Relaxed surfaces of YPdGa2 (Cmcm)

Miller indices refer to the conventional cell with roughly a = 4.4 Å, b = 10.1 Å, c = 6.6 Å. A slab's termination, or an adsorbate's site, needn't be the most stable one. Unless it was free, the lattice is the bulk crystal's, which may come from another functional.

A (010) slab (8 Ga, 4 Pd and 4 Y atoms), relaxed in r2SCAN:
16
Lattice="4.4095 0 0 0 6.5775 0 0 0 23.6144" pbc="T T F"
Y 0 4.933 7.788
Ga 2.205 0.372 8.066
Ga 2.205 2.917 8.066
Pd 0 1.644 8.762
Pd 2.205 4.933 9.857
Ga 0 3.627 10.513
Ga 0 6.239 10.513
Y 2.205 1.644 10.964
Y 2.205 4.933 12.651
Ga 0 0.338 13.101
Ga 0 2.95 13.101
Pd 2.205 1.644 13.758
Pd 0 4.933 14.852
Ga 2.205 3.661 15.549
Ga 2.205 6.205 15.549
Y 0 1.644 15.827

A (010) slab with O added as an adsorbate (16 Ga, 1 O, 8 Pd and 8 Y atoms), relaxed in r2SCAN with the first 16 atoms held:
33
Lattice="4.4095 6.5775 0 -4.4095 6.5775 0 0 0 23.6144" pbc="T T F"
Y 0 4.933 6.538
Y 0 11.511 6.538
Ga -2.205 6.95 6.816
Ga 2.205 6.95 6.816
Ga -2.205 9.494 6.816
Ga 2.205 9.494 6.816
Pd 0 1.644 7.512
Pd 0 8.222 7.512
Pd -2.205 4.933 8.607
Pd 2.205 4.933 8.607
Ga 0 3.627 9.263
Ga 0 6.239 9.263
Ga 0 10.205 9.263
Ga 0 12.817 9.263
Y -2.205 8.222 9.714
Y 2.205 8.222 9.714
Y -2.205 4.941 11.342
Y 2.205 4.933 11.407
Ga 0.028 0.34 11.888
Ga 0.007 2.948 11.894
Ga -0.028 6.917 11.888
Ga -0.007 9.525 11.894
Pd 2.205 8.197 12.457
Pd -2.205 8.254 12.58
Pd 0.001 4.922 13.616
Pd -0.001 11.499 13.616
Ga -2.205 3.755 14.158
Ga 2.205 5.917 14.232
Ga -2.205 6.294 14.22
Ga 2.205 3.448 14.43
Y -0.309 1.568 14.741
Y 0.309 8.146 14.741
O 2.205 7.345 15.497

A (010) slab with O added as an adsorbate (16 Ga, 1 O, 8 Pd and 8 Y atoms), relaxed in r2SCAN with the first 16 atoms held:
33
Lattice="4.4095 6.5775 0 -4.4095 6.5775 0 0 0 23.6144" pbc="T T F"
Y 0 4.933 6.538
Y 0 11.511 6.538
Ga -2.205 6.95 6.816
Ga 2.205 6.95 6.816
Ga -2.205 9.494 6.816
Ga 2.205 9.494 6.816
Pd 0 1.644 7.512
Pd 0 8.222 7.512
Pd -2.205 4.933 8.607
Pd 2.205 4.933 8.607
Ga 0 3.627 9.263
Ga 0 6.239 9.263
Ga 0 10.205 9.263
Ga 0 12.817 9.263
Y -2.205 8.222 9.714
Y 2.205 8.222 9.714
Y -2.205 4.939 11.383
Y 2.205 4.927 11.383
Ga 0.021 0.328 11.879
Ga 0.021 2.961 11.879
Ga -0.021 6.906 11.879
Ga -0.021 9.538 11.879
Pd 2.205 8.222 12.44
Pd -2.205 8.222 12.533
Pd 0 4.933 13.683
Pd 0 11.511 13.683
Ga -2.205 3.729 14.145
Ga 2.205 6.137 14.145
Ga 2.205 3.601 14.405
Ga -2.205 6.266 14.405
Y -0.058 1.644 14.666
Y 0.058 8.222 14.666
O 2.205 8.222 15.175

A (010) slab (16 Ga, 8 Pd and 8 Y atoms), relaxed in r2SCAN with the first 16 atoms held:
32
Lattice="4.4095 6.5775 0 -4.4095 6.5775 0 0 0 23.6144" pbc="T T F"
Y 0 4.933 6.538
Y 0 11.511 6.538
Ga -2.205 6.95 6.816
Ga 2.205 6.95 6.816
Ga -2.205 9.494 6.816
Ga 2.205 9.494 6.816
Pd 0 1.644 7.512
Pd 0 8.222 7.512
Pd -2.205 4.933 8.607
Pd 2.205 4.933 8.607
Ga 0 3.627 9.263
Ga 0 6.239 9.263
Ga 0 10.205 9.263
Ga 0 12.817 9.263
Y -2.205 8.222 9.714
Y 2.205 8.222 9.714
Y -2.205 4.933 11.398
Y 2.205 4.936 11.399
Ga 0.001 0.34 11.856
Ga 0 2.952 11.857
Ga -0.001 6.918 11.856
Ga 0 9.53 11.857
Pd -2.205 8.224 12.507
Pd 2.205 8.223 12.506
Pd 0 4.935 13.602
Pd 0 11.513 13.602
Ga -2.205 3.664 14.3
Ga 2.205 3.661 14.295
Ga -2.205 6.207 14.297
Ga 2.205 6.204 14.302
Y -0.001 1.645 14.577
Y 0.001 8.222 14.577

A (010) slab with CO added as an adsorbate (1 C, 16 Ga, 1 O, 8 Pd and 8 Y atoms), relaxed in r2SCAN with the first 16 atoms held:
34
Lattice="4.4095 6.5775 0 -4.4095 6.5775 0 0 0 23.6144" pbc="T T F"
Y 0 4.933 6.538
Y 0 11.511 6.538
Ga -2.205 6.95 6.816
Ga 2.205 6.95 6.816
Ga -2.205 9.494 6.816
Ga 2.205 9.494 6.816
Pd 0 1.644 7.512
Pd 0 8.222 7.512
Pd -2.205 4.933 8.607
Pd 2.205 4.933 8.607
Ga 0 3.627 9.263
Ga 0 6.239 9.263
Ga 0 10.205 9.263
Ga 0 12.817 9.263
Y -2.205 8.222 9.714
Y 2.205 8.222 9.714
Y -2.198 4.946 11.387
Y 2.212 4.923 11.387
Ga -0.007 0.338 11.893
Ga -0.006 2.953 11.893
Ga 0.005 6.927 11.864
Ga 0.004 9.52 11.865
Pd -2.212 8.223 12.498
Pd 2.196 8.224 12.518
Pd 0.102 4.977 13.628
Pd 0.102 11.47 13.628
Ga -2.06 3.62 14.2
Ga 2.349 6.25 14.199
Ga 2.247 3.684 14.318
Ga -2.163 6.185 14.319
Y 0.047 1.646 14.733
Y -0.036 8.223 14.695
C 2.394 8.224 15.794
O 1.354 8.224 16.469

A (010) slab with CO added as an adsorbate (1 C, 16 Ga, 1 O, 8 Pd and 8 Y atoms), relaxed in r2SCAN with the first 16 atoms held:
34
Lattice="4.4095 6.5775 0 -4.4095 6.5775 0 0 0 23.6144" pbc="T T F"
Y 0 4.933 6.538
Y 0 11.511 6.538
Ga -2.205 6.95 6.816
Ga 2.205 6.95 6.816
Ga -2.205 9.494 6.816
Ga 2.205 9.494 6.816
Pd 0 1.644 7.512
Pd 0 8.222 7.512
Pd -2.205 4.933 8.607
Pd 2.205 4.933 8.607
Ga 0 3.627 9.263
Ga 0 6.239 9.263
Ga 0 10.205 9.263
Ga 0 12.817 9.263
Y -2.205 8.222 9.714
Y 2.205 8.222 9.714
Y -2.202 4.93 11.394
Y 2.203 4.929 11.395
Ga 0 2.937 11.847
Ga 0 0.336 11.858
Ga 0 6.911 11.867
Ga 0.001 9.516 11.874
Pd -2.205 8.21 12.518
Pd 2.206 8.208 12.518
Pd 0 4.901 13.576
Pd 0.001 11.505 13.604
Ga -2.212 3.639 14.264
Ga 2.213 3.64 14.267
Ga -2.202 6.189 14.3
Ga 2.203 6.189 14.302
Y 0 1.636 14.592
Y 0 8.152 14.669
C -0.01 6.65 16.593
O -0.014 5.949 17.497

A (010) slab (8 Ga, 4 Pd and 4 Y atoms), relaxed in RPBE:
16
Lattice="4.4747 0 0 0 6.7072 0 0 0 23.7728" pbc="T T F"
Y 0 5.03 7.839
Ga 2.237 0.368 8.052
Ga 2.237 2.986 8.052
Pd 0 1.677 8.777
Pd 2.237 5.03 9.911
Ga 0 3.687 10.572
Ga 0 6.374 10.572
Y 2.237 1.677 11.024
Y 2.237 5.03 12.749
Ga 0 0.333 13.201
Ga 0 3.02 13.201
Pd 2.237 1.677 13.862
Pd 0 5.03 14.996
Ga 2.237 3.722 15.721
Ga 2.237 6.339 15.721
Y 0 1.677 15.934

A (010) slab with H added as an adsorbate (16 Ga, 1 H, 8 Pd and 8 Y atoms), relaxed in RPBE with the first 16 atoms held:
33
Lattice="4.4747 6.7072 0 -4.4747 6.7072 0 0 0 23.7728" pbc="T T F"
Y 0 5.03 6.589
Y 0 11.738 6.589
Ga -2.237 7.075 6.802
Ga 2.237 7.075 6.802
Ga -2.237 9.693 6.802
Ga 2.237 9.693 6.802
Pd 0 1.677 7.527
Pd 0 8.384 7.527
Pd -2.237 5.03 8.661
Pd 2.237 5.03 8.661
Ga 0 3.687 9.322
Ga 0 6.374 9.322
Ga 0 10.394 9.322
Ga 0 13.081 9.322
Y -2.237 8.384 9.774
Y 2.237 8.384 9.774
Y -2.237 5.03 11.533
Y 2.237 5.05 11.476
Ga -0.021 0.343 11.972
Ga 0.038 3.018 11.954
Ga 0.021 7.051 11.972
Ga -0.038 9.725 11.954
Pd 2.237 8.434 12.602
Pd -2.237 8.346 12.653
Pd 0.001 5.047 13.763
Pd -0.001 11.754 13.763
Ga 2.237 3.693 14.427
Ga -2.237 3.835 14.355
Ga 2.237 6.334 14.445
Ga -2.237 6.425 14.589
Y -0.108 1.707 14.745
Y 0.108 8.414 14.745
H 2.237 9.393 15.682

A (010) slab with H added as an adsorbate (16 Ga, 1 H, 8 Pd and 8 Y atoms), relaxed in RPBE with the first 16 atoms held:
33
Lattice="4.4747 6.7072 0 -4.4747 6.7072 0 0 0 23.7728" pbc="T T F"
Y 0 5.03 6.589
Y 0 11.738 6.589
Ga -2.237 7.075 6.802
Ga 2.237 7.075 6.802
Ga -2.237 9.693 6.802
Ga 2.237 9.693 6.802
Pd 0 1.677 7.527
Pd 0 8.384 7.527
Pd -2.237 5.03 8.661
Pd 2.237 5.03 8.661
Ga 0 3.687 9.322
Ga 0 6.374 9.322
Ga 0 10.394 9.322
Ga 0 13.081 9.322
Y -2.237 8.384 9.774
Y 2.237 8.384 9.774
Y -2.245 5.023 11.499
Y 2.236 5.03 11.482
Ga 0.014 0.332 11.947
Ga -0.009 7.018 11.926
Ga -0.016 3.03 11.973
Ga 0.007 9.711 11.959
Pd 2.226 8.33 12.622
Pd -2.229 8.373 12.585
Pd -0.031 11.702 13.749
Pd -0.038 5.032 13.791
Ga -2.287 3.669 14.43
Ga 2.251 3.678 14.391
Ga -2.325 6.319 14.446
Ga 2.35 6.356 14.484
Y 0.019 1.696 14.687
Y -0.023 8.287 14.671
H 0.58 6.119 15.118

A (010) slab with H added as an adsorbate (16 Ga, 1 H, 8 Pd and 8 Y atoms), relaxed in RPBE with the first 16 atoms held:
33
Lattice="4.4747 6.7072 0 -4.4747 6.7072 0 0 0 23.7728" pbc="T T F"
Y 0 5.03 6.589
Y 0 11.738 6.589
Ga -2.237 7.075 6.802
Ga 2.237 7.075 6.802
Ga -2.237 9.693 6.802
Ga 2.237 9.693 6.802
Pd 0 1.677 7.527
Pd 0 8.384 7.527
Pd -2.237 5.03 8.661
Pd 2.237 5.03 8.661
Ga 0 3.687 9.322
Ga 0 6.374 9.322
Ga 0 10.394 9.322
Ga 0 13.081 9.322
Y -2.237 8.384 9.774
Y 2.237 8.384 9.774
Y -2.243 5.037 11.486
Y 2.243 5.037 11.486
Ga 0 3.045 11.926
Ga 0 0.356 11.953
Ga 0 7.021 11.987
Ga 0 9.731 11.953
Pd -2.247 8.415 12.601
Pd 2.247 8.415 12.601
Pd 0 11.785 13.741
Pd 0 5.012 13.806
Ga -2.263 6.388 14.415
Ga 2.263 6.388 14.415
Ga -2.326 3.73 14.452
Ga 2.326 3.73 14.452
Y 0 1.751 14.676
Y 0 8.38 14.692
H 0 4.003 15.199

A (010) slab with H added as an adsorbate (16 Ga, 1 H, 8 Pd and 8 Y atoms), relaxed in RPBE with the first 16 atoms held:
33
Lattice="4.4747 6.7072 0 -4.4747 6.7072 0 0 0 23.7728" pbc="T T F"
Y 0 5.03 6.589
Y 0 11.738 6.589
Ga -2.237 7.075 6.802
Ga 2.237 7.075 6.802
Ga -2.237 9.693 6.802
Ga 2.237 9.693 6.802
Pd 0 1.677 7.527
Pd 0 8.384 7.527
Pd -2.237 5.03 8.661
Pd 2.237 5.03 8.661
Ga 0 3.687 9.322
Ga 0 6.374 9.322
Ga 0 10.394 9.322
Ga 0 13.081 9.322
Y -2.237 8.384 9.774
Y 2.237 8.384 9.774
Y -2.241 5.03 11.48
Y 2.23 5.03 11.486
Ga -0.003 0.296 11.963
Ga -0.008 3.007 11.961
Ga -0.008 7.054 11.961
Ga -0.003 9.765 11.963
Pd -2.245 8.387 12.593
Pd 2.229 8.381 12.593
Pd -0.015 5.03 13.741
Pd -0.019 11.738 13.879
Ga -2.177 3.701 14.425
Ga 2.139 3.699 14.424
Ga -2.177 6.36 14.425
Ga 2.139 6.362 14.424
Y -0.018 1.599 14.686
Y -0.018 8.461 14.686
H 0.018 11.738 15.505

A (010) slab with H added as an adsorbate (16 Ga, 1 H, 8 Pd and 8 Y atoms), relaxed in r2SCAN with the first 16 atoms held:
33
Lattice="4.4095 6.5775 0 -4.4095 6.5775 0 0 0 23.6144" pbc="T T F"
Y 0 4.933 6.538
Y 0 11.511 6.538
Ga -2.205 6.95 6.816
Ga 2.205 6.95 6.816
Ga -2.205 9.494 6.816
Ga 2.205 9.494 6.816
Pd 0 1.644 7.512
Pd 0 8.222 7.512
Pd -2.205 4.933 8.607
Pd 2.205 4.933 8.607
Ga 0 3.627 9.263
Ga 0 6.239 9.263
Ga 0 10.205 9.263
Ga 0 12.817 9.263
Y -2.205 8.222 9.714
Y 2.205 8.222 9.714
Y -2.205 4.946 11.381
Y 2.205 4.935 11.436
Ga 0.022 0.346 11.868
Ga -0.034 2.948 11.855
Ga -0.022 6.924 11.868
Ga 0.034 9.525 11.855
Pd 2.205 8.19 12.549
Pd -2.205 8.267 12.503
Pd 0 4.947 13.619
Pd 0 11.524 13.619
Ga 2.205 3.751 14.205
Ga -2.205 3.644 14.268
Ga -2.205 6.211 14.273
Ga 2.205 6.269 14.41
Y 0.08 1.667 14.63
Y -0.08 8.245 14.63
H -2.205 9.264 15.532

A (010) slab with H added as an adsorbate (16 Ga, 1 H, 8 Pd and 8 Y atoms), relaxed in r2SCAN with the first 16 atoms held:
33
Lattice="4.4095 6.5775 0 -4.4095 6.5775 0 0 0 23.6144" pbc="T T F"
Y 0 4.933 6.538
Y 0 11.511 6.538
Ga -2.205 6.95 6.816
Ga 2.205 6.95 6.816
Ga -2.205 9.494 6.816
Ga 2.205 9.494 6.816
Pd 0 1.644 7.512
Pd 0 8.222 7.512
Pd -2.205 4.933 8.607
Pd 2.205 4.933 8.607
Ga 0 3.627 9.263
Ga 0 6.239 9.263
Ga 0 10.205 9.263
Ga 0 12.817 9.263
Y -2.205 8.222 9.714
Y 2.205 8.222 9.714
Y -2.21 4.923 11.403
Y 2.2 4.931 11.387
Ga 0.014 0.332 11.847
Ga -0.008 6.893 11.829
Ga -0.015 2.956 11.873
Ga 0.006 9.513 11.86
Pd -2.196 8.207 12.481
Pd 2.194 8.172 12.521
Pd -0.037 4.927 13.645
Pd -0.031 11.476 13.606
Ga 2.217 3.613 14.229
Ga -2.253 3.609 14.266
Ga -2.286 6.183 14.279
Ga 2.305 6.219 14.311
Y 0.02 1.658 14.581
Y -0.026 8.136 14.567
H 0.61 5.973 14.968

A (010) slab with H added as an adsorbate (16 Ga, 1 H, 8 Pd and 8 Y atoms), relaxed in r2SCAN with the first 16 atoms held:
33
Lattice="4.4095 6.5775 0 -4.4095 6.5775 0 0 0 23.6144" pbc="T T F"
Y 0 4.933 6.538
Y 0 11.511 6.538
Ga -2.205 6.95 6.816
Ga 2.205 6.95 6.816
Ga -2.205 9.494 6.816
Ga 2.205 9.494 6.816
Pd 0 1.644 7.512
Pd 0 8.222 7.512
Pd -2.205 4.933 8.607
Pd 2.205 4.933 8.607
Ga 0 3.627 9.263
Ga 0 6.239 9.263
Ga 0 10.205 9.263
Ga 0 12.817 9.263
Y -2.205 8.222 9.714
Y 2.205 8.222 9.714
Y -2.207 4.946 11.39
Y 2.207 4.946 11.39
Ga 0 2.978 11.828
Ga 0 0.36 11.857
Ga 0 6.908 11.884
Ga 0 9.539 11.851
Pd -2.215 8.257 12.497
Pd 2.215 8.257 12.497
Pd 0 4.932 13.646
Pd 0 11.551 13.6
Ga -2.275 3.674 14.281
Ga 2.275 3.674 14.281
Ga -2.231 6.26 14.25
Ga 2.231 6.26 14.25
Y 0 1.705 14.575
Y 0 8.235 14.582
H 0 3.962 15.039

A (010) slab with H added as an adsorbate (16 Ga, 1 H, 8 Pd and 8 Y atoms), relaxed in r2SCAN with the first 16 atoms held:
33
Lattice="4.4095 6.5775 0 -4.4095 6.5775 0 0 0 23.6144" pbc="T T F"
Y 0 4.933 6.538
Y 0 11.511 6.538
Ga -2.205 6.95 6.816
Ga 2.205 6.95 6.816
Ga -2.205 9.494 6.816
Ga 2.205 9.494 6.816
Pd 0 1.644 7.512
Pd 0 8.222 7.512
Pd -2.205 4.933 8.607
Pd 2.205 4.933 8.607
Ga 0 3.627 9.263
Ga 0 6.239 9.263
Ga 0 10.205 9.263
Ga 0 12.817 9.263
Y -2.205 8.222 9.714
Y 2.205 8.222 9.714
Y -2.199 4.933 11.388
Y 2.199 4.933 11.388
Ga 0 0.348 11.861
Ga 0 2.983 11.865
Ga 0 6.883 11.865
Ga 0 9.519 11.861
Pd -2.205 8.222 12.488
Pd 2.205 8.222 12.488
Pd 0 11.511 13.595
Pd 0 4.933 13.731
Ga -2.285 3.637 14.255
Ga 2.285 3.637 14.255
Ga -2.285 6.229 14.255
Ga 2.285 6.229 14.255
Y 0 1.724 14.582
Y 0 8.143 14.582
H 0 4.933 15.343

A (010) slab with S added as an adsorbate (16 Ga, 8 Pd, 1 S and 8 Y atoms), relaxed in r2SCAN with the first 16 atoms held:
33
Lattice="4.4095 6.5775 0 -4.4095 6.5775 0 0 0 23.6144" pbc="T T F"
Y 0 4.933 6.538
Y 0 11.511 6.538
Ga -2.205 6.95 6.816
Ga 2.205 6.95 6.816
Ga -2.205 9.494 6.816
Ga 2.205 9.494 6.816
Pd 0 1.644 7.512
Pd 0 8.222 7.512
Pd -2.205 4.933 8.607
Pd 2.205 4.933 8.607
Ga 0 3.627 9.263
Ga 0 6.239 9.263
Ga 0 10.205 9.263
Ga 0 12.817 9.263
Y -2.205 8.222 9.714
Y 2.205 8.222 9.714
Y 2.205 4.914 11.327
Y -2.205 4.941 11.432
Ga -0.027 0.357 11.88
Ga 0.032 2.942 11.885
Ga 0.027 6.934 11.88
Ga -0.032 9.519 11.885
Pd -2.205 8.176 12.559
Pd 2.205 8.303 12.565
Pd 0.001 4.949 13.591
Pd -0.001 11.527 13.591
Ga 2.205 6.189 14.074
Ga 2.205 3.626 14.226
Ga -2.205 3.788 14.239
Ga -2.205 6.29 14.394
Y -0.103 1.672 14.781
Y 0.103 8.25 14.781
S 2.205 9.108 16.233

A (010) slab with S added as an adsorbate (16 Ga, 8 Pd, 1 S and 8 Y atoms), relaxed in r2SCAN with the first 16 atoms held:
33
Lattice="4.4095 6.5775 0 -4.4095 6.5775 0 0 0 23.6144" pbc="T T F"
Y 0 4.933 6.538
Y 0 11.511 6.538
Ga -2.205 6.95 6.816
Ga 2.205 6.95 6.816
Ga -2.205 9.494 6.816
Ga 2.205 9.494 6.816
Pd 0 1.644 7.512
Pd 0 8.222 7.512
Pd -2.205 4.933 8.607
Pd 2.205 4.933 8.607
Ga 0 3.627 9.263
Ga 0 6.239 9.263
Ga 0 10.205 9.263
Ga 0 12.817 9.263
Y -2.205 8.222 9.714
Y 2.205 8.222 9.714
Y -2.205 4.941 11.41
Y 2.205 4.926 11.41
Ga 0.001 0.341 11.868
Ga 0.001 2.947 11.868
Ga -0.001 6.919 11.868
Ga -0.001 9.525 11.868
Pd -2.205 8.222 12.506
Pd 2.205 8.222 12.536
Pd 0 4.933 13.642
Pd 0 11.511 13.642
Ga -2.205 3.634 14.201
Ga 2.205 6.232 14.201
Ga 2.205 3.704 14.412
Ga -2.205 6.163 14.412
Y 0.116 1.644 14.684
Y -0.116 8.222 14.684
S 2.205 8.222 16.007
